Relaxed crystal structures

Sr2Ag2O3 (I4/mmm), relaxed in r2SCAN:
{"group": "I4/mmm", "cell": {"a": 4.841, "c": 10.89}, "sites": [["Ag", "4e", 0, 0, 0.2033], ["Sr", "4c", 0, 0.5, 0], ["O", "2a", 0, 0, 0], ["O", "4e", 0, 0, 0.3863]]}

Sr2Ag2O3 (C2/m), relaxed in r2SCAN:
{"group": "C2/m", "cell": {"a": 12.247, "b": 3.7, "c": 5.827, "beta": 112.02}, "sites": [["Sr", "4i", 0.3837, 0, 0.1298], ["Ag", "4i", 0.1317, 0, 0.3727], ["O", "2a", 0, 0, 0], ["O", "4i", 0.217, 0, 0.7537]]}

Sr2Ag2O3 (P-1), relaxed in r2SCAN:
{"group": "P-1", "cell": {"a": 3.583, "b": 6.396, "c": 6.3, "alpha": 112.13, "beta": 88.35, "gamma": 77.51}, "sites": [["Sr", "2i", 0.6039, 0.753, 0.0355], ["Ag", "1b", 0, 0, 0.5], ["Ag", "1g", 0, 0.5, 0.5], ["O", "1a", 0, 0, 0], ["O", "2i", 0.1239, 0.6459, 0.265]]}

Sr2Ag2O3 (Pmmn), relaxed in r2SCAN:
{"group": "Pmmn", "origin": 2, "cell": {"a": 3.468, "b": 4.176, "c": 77.681}, "sites": [["Ag", "2a", 0.25, 0.25, 0.0419], ["O", "2b", 0.25, 0.75, 0.0419], ["O", "2a", 0.25, 0.25, 0.0145], ["O", "2a", 0.25, 0.25, 0.0693], ["Sr", "2a", 0.25, 0.25, 0.9831], ["Sr", "2a", 0.25, 0.25, 0.9332], ["Ag", "2a", 0.25, 0.25, 0.8743], ["O", "2b", 0.25, 0.75, 0.8743], ["O", "2a", 0.25, 0.25, 0.9017], ["O", "2a", 0.25, 0.25, 0.847], ["Sr", "2a", 0.25, 0.25, 0.1007], ["Sr", "2a", 0.25, 0.25, 0.1506], ["Ag", "2a", 0.25, 0.25, 0.2094], ["O", "2b", 0.25, 0.75, 0.2094], ["O", "2a", 0.25, 0.25, 0.1821], ["O", "2a", 0.25, 0.25, 0.2368], ["Sr", "2a", 0.25, 0.25, 0.8155], ["Sr", "2a", 0.25, 0.25, 0.7656], ["Ag", "2a", 0.25, 0.25, 0.7068], ["O", "2b", 0.25, 0.75, 0.7068], ["O", "2a", 0.25, 0.25, 0.7342], ["O", "2a", 0.25, 0.25, 0.6793], ["Sr", "2a", 0.25, 0.25, 0.2683], ["Sr", "2a", 0.25, 0.25, 0.3181], ["Ag", "2a", 0.25, 0.25, 0.3773], ["O", "2b", 0.25, 0.75, 0.3777], ["O", "2a", 0.25, 0.25, 0.3496], ["O", "2a", 0.25, 0.25, 0.4051], ["Sr", "2a", 0.25, 0.25, 0.648], ["Sr", "2a", 0.25, 0.25, 0.598], ["Ag", "2a", 0.25, 0.25, 0.4348], ["Ag", "2a", 0.25, 0.25, 0.5563], ["Ag", "2b", 0.25, 0.75, 0.4726], ["Ag", "2b", 0.25, 0.75, 0.5324], ["Ag", "2a", 0.25, 0.25, 0.498]]}

Sr2Ag2O3 (Cc), relaxed in r2SCAN:
{"group": "Cc", "cell": {"a": 9.529, "b": 9.94, "c": 7.037, "beta": 126.78}, "sites": [["Ag", "4a", 0, 0.0424, 0], ["Ag", "4a", 0.2457, 0.3139, 0.0368], ["Sr", "4a", 0.2263, 0.3167, 0.5228], ["Sr", "4a", 0.3916, 0.023, 0.0471], ["O", "4a", 0.24, 0.1414, 0.2044], ["O", "4a", 0.2428, 0.4684, 0.8322], ["O", "4a", 0.424, 0.156, 0.7973]]}

Sr2Ag2O3 (Pmmn), relaxed in r2SCAN:
{"group": "Pmmn", "origin": 2, "cell": {"a": 3.718, "b": 13.008, "c": 5.738}, "sites": [["Ag", "4e", 0.25, 0.1466, 0.0458], ["Sr", "4e", 0.25, 0.6144, 0.4193], ["O", "2a", 0.25, 0.25, 0.756], ["O", "4e", 0.25, 0.0637, 0.3405]]}

Sr2Ag2O3 (Pmmn), relaxed in r2SCAN:
{"group": "Pmmn", "origin": 2, "cell": {"a": 3.513, "b": 4.155, "c": 77.226}, "sites": [["Sr", "2a", 0.25, 0.25, 0.0159], ["O", "2a", 0.25, 0.25, 0.9836], ["Ag", "2a", 0.25, 0.25, 0.0746], ["O", "2b", 0.25, 0.75, 0.0744], ["O", "2a", 0.25, 0.25, 0.0471], ["O", "2a", 0.25, 0.25, 0.1021], ["Sr", "2a", 0.25, 0.25, 0.9508], ["Sr", "2a", 0.25, 0.25, 0.9004], ["Ag", "2a", 0.25, 0.25, 0.8412], ["O", "2b", 0.25, 0.75, 0.8412], ["O", "2a", 0.25, 0.25, 0.8688], ["O", "2a", 0.25, 0.25, 0.8137], ["Sr", "2a", 0.25, 0.25, 0.1337], ["Sr", "2a", 0.25, 0.25, 0.1838], ["Ag", "2a", 0.25, 0.25, 0.243], ["O", "2b", 0.25, 0.75, 0.2429], ["O", "2a", 0.25, 0.25, 0.2155], ["O", "2a", 0.25, 0.25, 0.2704], ["Sr", "2a", 0.25, 0.25, 0.7821], ["Sr", "2a", 0.25, 0.25, 0.7319], ["Ag", "2a", 0.25, 0.25, 0.673], ["O", "2b", 0.25, 0.75, 0.6732], ["O", "2a", 0.25, 0.25, 0.7004], ["O", "2a", 0.25, 0.25, 0.6459], ["Sr", "2a", 0.25, 0.25, 0.3022], ["Sr", "2a", 0.25, 0.25, 0.3526], ["Ag", "2a", 0.25, 0.25, 0.4128], ["O", "2b", 0.25, 0.75, 0.4108], ["O", "2a", 0.25, 0.25, 0.3833], ["Sr", "2a", 0.25, 0.25, 0.6133], ["Ag", "2b", 0.25, 0.75, 0.44], ["Ag", "2b", 0.25, 0.75, 0.5577], ["Ag", "2a", 0.25, 0.25, 0.4709], ["Ag", "2a", 0.25, 0.25, 0.5301], ["Ag", "2b", 0.25, 0.75, 0.4997]]}

Sr2Ag2O3 (Fdd2), relaxed in r2SCAN:
{"group": "Fdd2", "cell": {"a": 11.394, "b": 11.888, "c": 7.191}, "sites": [["Ag", "16b", 0.0546, 0.1072, 0], ["Sr", "16b", 0.0404, 0.1426, 0.4863], ["O", "8a", 0, 0, 0.2114], ["O", "16b", 0.096, 0.2212, 0.7993]]}

Sr2Cu2O3 (Fdd2), relaxed in r2SCAN:
{"group": "Fdd2", "cell": {"a": 11.599, "b": 11.456, "c": 6.71}, "sites": [["Cu", "16b", 0.0522, 0.1025, 0], ["Sr", "16b", 0.0394, 0.145, 0.4931], ["O", "8a", 0, 0, 0.1905], ["O", "16b", 0.1002, 0.2122, 0.8249]]}

Sr2Ag2O3 (Fdd2), relaxed in HSE06:
{"group": "Fdd2", "cell": {"a": 11.466, "b": 11.906, "c": 7.198}, "sites": [["Ag", "16b", 0.0546, 0.1078, 0], ["Sr", "16b", 0.041, 0.1413, 0.4879], ["O", "8a", 0, 0, 0.2092], ["O", "16b", 0.0959, 0.2212, 0.7996]]}
